Relaxed surfaces of YZrGa3 (Cmcm)

Miller indices refer to the conventional cell with roughly a = 4.0 Å, b = 25.1 Å, c = 4.1 Å. A slab's termination, or an adsorbate's site, needn't be the most stable one. Unless it was free, the lattice is the bulk crystal's, which may come from another functional.

A (131) slab with Ga24Y6 beyond the crystal's formula (Ga54Y16Zr10), relaxed in r2SCAN:
80
Lattice="11.3759 0 0 -1.4156 13.1486 0 0 0 24.4697" pbc="T T F"
Ga 7.754 6.282 7.414
Ga 3.257 2.238 7.604
Ga 8.739 2.069 7.661
Ga 8.933 11.349 7.828
Ga 2.816 10.86 7.903
Y 0.615 3.42 8.144
Y 6.27 3.569 8.07
Ga 9.995 7.18 8.199
Y 6.275 12.491 8.241
Y 0.614 12.744 8.167
Ga 1.037 6.646 8.297
Ga 10.551 0.594 8.407
Ga 4.804 0.535 8.537
Ga 9.051 4.415 8.497
Ga 3.348 4.543 8.527
Ga 5.055 9.665 8.481
Ga 5.77 7.039 8.72
Zr 7.828 8.954 8.679
Ga -0.926 9.737 8.884
Ga 2.952 8.309 9.128
Ga 6.41 1.3 10.226
Ga 0.637 1.242 10.319
Ga 10.704 5.407 10.258
Ga 0.905 10.52 10.264
Ga 4.912 5.355 10.381
Zr 7.891 6.038 10.62
Ga 6.327 10.484 10.593
Zr 2.196 5.988 10.729
Y 9.252 2.478 10.803
Y 3.554 2.453 10.875
Y 3.593 11.704 10.993
Y 9.249 11.659 11.006
Ga 0.713 3.525 11.2
Ga 6.385 3.554 11.181
Zr -0.705 8.034 11.23
Zr 5.027 8.03 11.365
Ga 0.658 12.749 11.383
Ga 6.358 12.799 11.378
Ga 2.078 8.738 11.508
Ga 7.823 8.681 11.495
Ga 2.194 4.41 12.961
Ga 7.825 4.468 12.975
Ga 9.29 0.35 13.091
Ga 3.614 0.4 13.087
Zr 10.621 5.118 13.105
Zr 4.977 5.114 13.24
Ga 3.559 9.624 13.269
Ga 9.263 9.594 13.289
Y 0.68 1.445 13.477
Y 6.4 1.489 13.464
Y 0.719 10.695 13.594
Zr 2.076 7.161 13.74
Y 6.396 10.671 13.667
Ga 9.322 2.665 13.877
Zr 7.758 7.11 13.85
Ga -0.639 7.794 14.089
Ga 3.367 2.629 14.205
Ga 4.945 7.742 14.211
Ga 9.239 11.848 14.244
Ga 3.635 11.906 14.151
Ga 1.321 4.84 15.342
Ga 5.198 3.412 15.585
Ga 9.879 6.11 15.75
Zr 7.821 4.195 15.79
Ga 0.924 8.606 15.943
Ga -0.532 12.613 15.933
Ga 10.593 3.484 15.988
Ga 6.597 8.733 15.973
Ga 5.098 12.555 16.063
Y 9.374 0.658 16.228
Ga 3.235 6.503 16.173
Y 3.658 0.404 16.303
Ga 5.653 5.968 16.271
Y 3.658 9.728 16.325
Y 9.378 9.579 16.399
Ga 6.715 1.799 16.641
Ga 1.456 2.289 16.567
Ga 6.91 11.08 16.809
Ga 1.016 10.911 16.866
Ga 7.895 6.867 17.056

A (131) slab with Y2Zr2 beyond the crystal's formula (Ga54Y20Zr20), relaxed in r2SCAN:
94
Lattice="11.3759 0 0 -1.4156 13.1486 0 0 0 27.1598" pbc="T T F"
Ga 3.12 2.074 7.696
Ga 2.042 6.386 7.714
Ga 7.769 6.35 7.692
Ga 3.378 11.311 7.93
Y 0.695 3.632 8.144
Ga 5.071 0.633 8.215
Y 6.419 3.547 8.207
Zr 5.037 6.899 8.201
Zr -0.711 6.96 8.168
Ga 3.579 4.487 8.32
Y 0.729 12.479 8.257
Ga 9.234 4.418 8.384
Y 6.3 12.45 8.4
Ga 5.078 9.634 8.647
Zr 2.233 8.914 8.733
Ga -0.745 9.719 8.677
Zr 7.977 8.815 8.854
Ga 0.57 1.231 10.005
Ga 6.326 1.26 10.302
Ga 4.904 5.341 10.433
Ga 10.616 5.38 10.394
Zr 2.113 6.02 10.557
Zr 7.785 6.035 10.565
Ga 0.73 10.521 10.554
Ga 6.427 10.489 10.596
Y 9.244 2.52 10.739
Y 3.547 2.473 10.785
Y 9.296 11.589 10.935
Y 3.596 11.648 10.994
Ga 0.715 3.504 11.167
Ga 6.406 3.537 11.224
Zr -0.724 8.087 11.238
Zr 4.976 8.052 11.254
Ga 6.452 12.838 11.289
Ga 0.626 12.865 11.309
Ga 2.128 8.662 11.51
Ga 7.802 8.648 11.585
Ga 2.119 4.491 13.004
Ga 7.817 4.519 13.018
Ga 3.561 0.361 13.054
Ga 9.256 0.365 13.087
Zr 10.664 5.086 13.196
Zr 4.97 5.09 13.252
Ga 3.563 9.576 13.292
Ga 9.265 9.57 13.321
Y 0.714 1.518 13.469
Y 6.403 1.508 13.508
Y 0.709 10.718 13.651
Y 6.398 10.708 13.691
Ga 9.223 2.656 13.838
Ga 3.549 2.649 13.867
Zr 2.142 7.136 13.908
Zr 7.824 7.139 13.964
Ga -0.705 7.707 14.141
Ga 3.551 11.865 14.106
Ga 9.231 11.861 14.072
Ga 4.993 7.735 14.156
Ga 4.984 3.564 15.65
Ga 10.686 3.578 15.574
Zr 7.836 4.139 15.922
Zr 2.136 4.173 15.906
Ga 0.706 8.689 15.935
Ga -0.755 12.537 15.871
Ga 5.07 12.509 15.851
Ga 6.397 8.722 15.993
Y 3.516 0.578 16.166
Y 9.192 0.637 16.225
Y 9.244 9.706 16.421
Y 3.565 9.753 16.375
Ga 0.685 1.737 16.563
Ga 6.382 1.705 16.606
Zr 4.999 6.206 16.603
Zr 10.703 6.191 16.595
Ga 2.208 6.885 16.727
Ga 7.872 6.846 16.766
Ga 0.786 10.966 16.858
Ga 6.542 10.994 17.154
Zr 10.511 3.411 18.306
Zr 4.88 3.312 18.426
Ga 7.857 2.507 18.483
Ga 2.034 2.592 18.512
Ga 3.533 7.739 18.839
Ga 9.254 7.808 18.776
Y -0.603 12.924 18.76
Ga 2.041 11.593 18.945
Y 4.968 12.895 18.903
Zr 2.075 5.326 18.959
Zr 7.824 5.266 18.992
Y 6.417 8.594 19.016
Y 0.693 8.679 18.953
Ga 3.734 0.915 19.23
Ga 5.07 5.84 19.446
Ga 10.719 5.876 19.468
Ga 3.992 10.152 19.464
